Relaxed point defects in Zn2TiO4 (Imma)

Each is one defect in a periodic cell, named by the atoms that it adds and removes. Nearby atoms may have rearranged, and its site needn't be the most stable one. Unless it was free, the lattice is the bulk crystal's, which may come from another functional.

F in place of one O atom (FO47Ti12Zn24, charge +1), loosely relaxed in r2SCAN:
84
Lattice="-2.9413 -8.9402 -4.3061 2.9413 -8.9402 4.3061 -5.8827 0 8.6122" pbc="T T T"
F -2.938 -8.952 -2.299
Zn -2.941 -10.605 -1.062
Ti -0.009 -14.868 0
O -1.316 -13.435 0.038
O -4.555 -10.426 -0.013
O -1.315 -10.438 -0.011
Ti -0.008 -8.913 0.001
O -4.557 -7.443 0.008
O -1.325 -7.442 0.014
Ti -0.002 -5.943 -0.004
O -1.314 -4.461 -0.035
Zn -2.962 -13.4 1.193
Zn -2.95 -7.448 1.193
O -0.005 -11.871 1.939
O -5.891 -9.017 1.939
O 0.015 -9.026 1.942
O 0.018 -5.885 1.939
O 0.001 -3.06 1.936
O -0.001 -15.049 1.967
Zn -1.539 -16.33 2.115
Zn 1.449 -10.467 2.142
Zn -1.478 -4.483 2.142
Zn -4.411 -10.43 2.159
Zn -1.468 -10.435 2.173
O -2.98 -14.952 2.367
O -2.939 -11.841 2.366
O -2.941 -9.016 2.363
O -2.947 -5.88 2.358
O -2.931 -3.05 2.356
Zn -0.005 -13.439 3.112
Zn -5.877 -7.453 3.117
Zn -0.002 -7.451 3.114
Ti -2.932 -14.893 4.312
O -4.272 -13.407 4.298
O -1.619 -13.416 4.28
Ti -2.95 -11.922 4.31
O -7.509 -10.4 4.328
O -4.267 -10.43 4.337
O -1.62 -10.429 4.332
O 1.636 -10.4 4.324
Ti -2.942 -8.944 4.301
O -7.509 -7.496 4.319
O -1.615 -7.451 4.278
O 1.627 -7.497 4.313
O -4.264 -7.449 4.284
Ti -2.932 -5.969 4.306
O -4.258 -4.462 4.32
O -1.616 -4.462 4.313
Ti -2.952 -2.989 4.291
Ti -2.935 -0.003 4.3
Zn -5.888 -10.429 5.501
Zn 0.004 -10.428 5.49
Zn -5.856 -4.452 5.493
O -2.941 -8.859 6.25
O -2.939 -6.03 6.24
O -2.927 -2.912 6.24
O -2.956 -14.829 6.253
O -2.937 -12 6.252
Zn -7.29 -7.389 6.418
Zn -4.382 -1.523 6.438
Zn -4.409 -13.409 6.453
Zn -1.472 -13.41 6.455
Zn -4.402 -7.454 6.454
Zn -1.478 -7.455 6.457
O -5.879 -14.86 6.696
O -5.891 -12.016 6.673
O -5.921 -8.854 6.666
O 0.037 -8.854 6.655
O -5.847 -6.009 6.67
O -5.88 -2.878 6.662
Zn -2.933 -10.429 7.41
Zn -2.932 -4.471 7.417
Ti -5.86 -11.899 8.613
O -4.564 -10.434 8.575
O -1.319 -10.423 8.576
O -4.561 -7.454 8.625
O -1.312 -7.457 8.619
O -4.558 -4.453 8.592
Ti -5.872 -2.961 8.615
O -4.564 -13.434 8.658
Zn -2.929 -7.398 9.73
Zn -4.405 -4.481 10.759
O -2.939 -8.994 10.915
Ti -2.938 -8.923 12.737
